Relaxed surfaces of Cs3Ta2As4O12Cl (P-1)

Miller indices refer to the conventional cell with roughly a = 8.1 Å, b = 5.5 Å, c = 20.0 Å, alpha = 90.0°, beta = 97.9°, gamma = 90.0°. A slab's termination, or an adsorbate's site, needn't be the most stable one. Unless it was free, the lattice is the bulk crystal's, which may come from another functional.

A (001) slab (8 As, 2 Cl, 6 Cs, 24 O and 4 Ta atoms), relaxed in r2SCAN:
44
Lattice="5.4882 0 0 -0.0435 8.0922 0 0 0 34.7098" pbc="T T F"
Cs 1.55 1.008 8.427
O 2.901 3.601 9.301
O 0.236 3.402 9.51
As 1.487 4.667 9.464
O 4.276 1.07 9.584
As 4.296 7.41 9.996
Ta 4.191 2.81 10.603
O 0.328 7.469 10.867
O 1.536 5.051 11.176
O 3.102 7.402 11.26
O 2.596 2.124 11.529
O 4.206 4.498 11.608
O 5.371 2.049 11.993
Ta 1.548 6.708 12.217
As 1.431 2.071 12.823
O 1.513 0.34 13.23
As 4.258 4.828 13.318
O 0.05 6.057 13.364
O 2.847 5.896 13.518
Cs 4.241 0.419 14.848
Cs 1.457 4.499 15.856
Cl 1.424 7.629 17.245
Cl 4.196 3.223 17.465
Cs 4.163 6.354 18.854
Cs 1.422 2.341 19.861
O 2.773 4.956 21.191
O 0.082 4.795 21.346
As 1.362 6.024 21.391
O 4.151 2.42 21.479
As 4.232 0.688 21.887
Ta 4.073 4.144 22.493
O 0.292 0.711 22.717
O 1.414 6.354 23.102
O 3.068 0.636 23.181
O 2.518 3.45 23.45
O 4.084 5.802 23.534
O 5.292 3.384 23.842
Ta 1.429 8.042 24.107
As 1.324 3.442 24.714
O 1.388 1.69 25.125
As 4.133 6.185 25.245
O 5.384 7.45 25.2
O 2.719 7.251 25.409
Cs 4.113 1.752 26.282

A (001) slab (16 As, 4 Cl, 12 Cs, 48 O and 8 Ta atoms), relaxed in r2SCAN with the first 46 atoms held:
88
Lattice="5.4882 0 0 -0.0435 8.0922 0 0 0 54.5261" pbc="T T F"
Cl 1.427 7.633 17.262
Cl 4.193 3.219 17.448
Cs 4.168 6.331 18.867
Cs 1.426 2.343 19.835
O 2.774 4.926 21.212
O 0.082 4.793 21.335
As 1.375 6.009 21.4
O 4.152 2.415 21.478
As 4.227 0.683 21.869
Ta 4.093 4.131 22.508
O 0.254 0.696 22.751
O 3.029 0.625 23.131
O 1.413 6.345 23.109
O 2.571 3.458 23.516
O 4.107 5.824 23.512
O 5.345 3.397 23.823
Ta 1.43 8.048 24.098
As 1.343 3.42 24.749
O 1.402 1.673 25.13
As 4.143 6.174 25.223
O 5.423 7.41 25.249
O 2.734 7.246 25.399
Cs 4.128 1.761 26.52
Cs 1.317 6.332 28.006
O 2.71 0.846 29.127
O 0.022 0.682 29.277
As 1.301 1.919 29.303
O 4.043 6.419 29.396
As 4.102 4.672 29.777
Ta 4.015 0.044 30.428
O 0.1 4.695 30.703
O 1.338 2.269 31.014
O 2.873 4.634 31.01
O 4.032 1.747 31.417
O 2.416 7.467 31.395
O 5.19 7.396 31.775
Ta 1.351 3.961 32.018
As 1.218 7.409 32.657
O 1.293 5.677 33.048
As 4.07 2.083 33.126
O 5.363 3.3 33.191
O 2.671 3.167 33.315
Cs 4.019 5.75 34.691
Cs 1.277 1.761 35.659
Cl 1.252 4.873 37.078
Cl 4.017 0.46 37.264
Cs 1.552 1.029 8.423
O 2.902 3.621 9.3
O 0.236 3.424 9.505
As 1.489 4.688 9.46
O 4.277 1.091 9.581
As 4.295 7.432 9.991
Ta 4.194 2.831 10.6
O 0.321 7.49 10.869
O 1.537 5.073 11.172
O 3.093 7.425 11.247
O 2.601 2.146 11.53
O 4.208 4.52 11.604
O 5.375 2.07 11.989
Ta 1.546 6.73 12.212
As 1.434 2.092 12.822
O 1.514 0.36 13.227
As 4.257 4.85 13.315
O 0.053 6.077 13.363
O 2.85 5.922 13.512
Cs 4.242 0.432 14.865
Cs 1.455 4.516 15.846
Cs 3.99 3.576 38.68
Cs 1.203 7.66 39.661
O 2.594 2.17 41.014
O 5.391 2.016 41.164
As 1.188 3.242 41.211
O 3.931 7.732 41.299
As 4.011 6.001 41.704
Ta 3.899 1.362 42.314
O 0.069 6.022 42.538
O 1.237 3.573 42.922
O 2.843 5.946 42.996
O 2.351 0.667 43.279
O 3.908 3.019 43.354
O 5.123 0.602 43.657
Ta 1.25 5.262 43.926
As 1.15 0.66 44.536
O 1.168 7.001 44.945
O 5.208 4.668 45.021
As 3.956 3.404 45.066
O 2.543 4.472 45.227
Cs 3.893 7.063 46.103
